Relaxed surfaces of MgHg4Te5 (I-4)

Miller indices refer to the conventional cell with roughly a = 10.3 Å, c = 6.5 Å. A slab's termination, or an adsorbate's site, needn't be the most stable one. Unless it was free, the lattice is the bulk crystal's, which may come from another functional.

A (132) slab (20 Hg, 5 Mg and 25 Te atoms), relaxed in r2SCAN+rVV10 with the first 10 atoms held:
50
Lattice="7.9694 0 0 -2.6543 18.7848 0 0 0 23.5829" pbc="T T F"
Te 2.656 0.938 11.79
Hg 2.651 3.762 11.791
Te 5.325 4.679 11.761
Hg 5.32 7.509 11.792
Te 0.016 8.446 11.821
Hg 0.004 11.273 11.784
Te 2.662 12.244 11.794
Mg 2.658 15.027 11.79
Te 5.282 15.954 11.785
Hg 5.31 18.779 11.795
Te 2.732 0.885 6.946
Te 0.097 8.412 6.94
Te 2.725 12.139 6.94
Te 5.446 4.604 7.002
Te 5.403 15.899 6.951
Hg 3.036 3.514 7.798
Hg 5.688 7.244 7.785
Mg 0.359 11.016 7.773
Hg 3.008 14.775 7.776
Hg -2.31 18.532 7.775
Hg 3.884 0.056 9.348
Mg 6.598 3.788 9.395
Hg 1.235 7.598 9.354
Hg 3.876 11.333 9.358
Hg -1.417 15.083 9.367
Te 6.578 0.995 9.529
Te 1.251 4.742 9.522
Te 3.937 8.492 9.53
Te -1.379 12.23 9.497
Te 1.284 15.995 9.565
Te -1.387 12.264 14.045
Te 1.298 15.981 14.025
Te 6.583 0.968 14.078
Te 1.268 4.757 14.057
Te 3.912 8.489 14.055
Hg 3.881 0.042 14.227
Hg 6.539 3.817 14.2
Mg 1.283 7.551 14.187
Hg 3.897 11.34 14.23
Hg -1.416 15.11 14.23
Hg 3.006 3.498 15.805
Hg 5.694 7.259 15.783
Hg 0.357 11.013 15.783
Hg 3.027 14.77 15.825
Mg -2.3 18.534 15.794
Te 2.723 0.863 16.631
Te 5.398 4.628 16.619
Te 0.126 8.369 16.576
Te 2.741 12.144 16.649
Te 5.416 15.934 16.642

A (210) slab (20 Hg, 5 Mg and 25 Te atoms), relaxed in r2SCAN+rVV10:
50
Lattice="6.5083 0 0 0 23.0047 0 0 0 23.5725" pbc="T T F"
Te 4.89 9.23 6.938
Te 4.919 22.99 6.918
Te 4.963 4.609 6.987
Te 4.92 13.797 6.982
Te 4.918 18.38 6.956
Hg 3.647 2.301 7.762
Hg 3.633 6.897 7.783
Mg 3.627 11.514 7.784
Hg 3.591 16.098 7.806
Hg 3.622 20.693 7.77
Hg 6.311 9.239 9.341
Hg 6.308 22.986 9.341
Mg 6.4 4.599 9.365
Hg 6.276 13.795 9.422
Hg 6.318 18.396 9.374
Te 1.471 2.299 9.475
Te 1.457 6.91 9.499
Te 1.51 11.518 9.512
Te 1.5 20.698 9.543
Te 1.471 16.089 9.568
Hg 3.17 2.28 11.746
Te 4.819 4.596 11.706
Hg 3.156 6.911 11.76
Te 4.824 9.202 11.786
Hg 3.156 11.492 11.813
Hg 3.17 16.124 11.827
Te 4.793 18.443 11.802
Mg 3.136 20.704 11.786
Te 4.793 22.966 11.771
Te 4.819 13.808 11.866
Te 1.471 2.315 14.004
Te 1.5 20.711 14.03
Te 1.51 6.886 14.06
Te 1.457 11.494 14.073
Te 1.471 16.105 14.098
Hg 6.318 0.008 14.199
Hg 6.276 4.609 14.151
Hg 6.311 9.165 14.232
Mg 6.4 13.805 14.207
Hg 6.308 18.423 14.231
Hg 3.591 2.305 15.766
Mg 3.627 6.89 15.788
Hg 3.633 11.506 15.789
Hg 3.647 16.102 15.81
Hg 3.622 20.715 15.802
Te 4.918 0.024 16.616
Te 4.92 4.607 16.591
Te 4.89 9.174 16.635
Te 4.963 13.795 16.585
Te 4.919 18.418 16.655
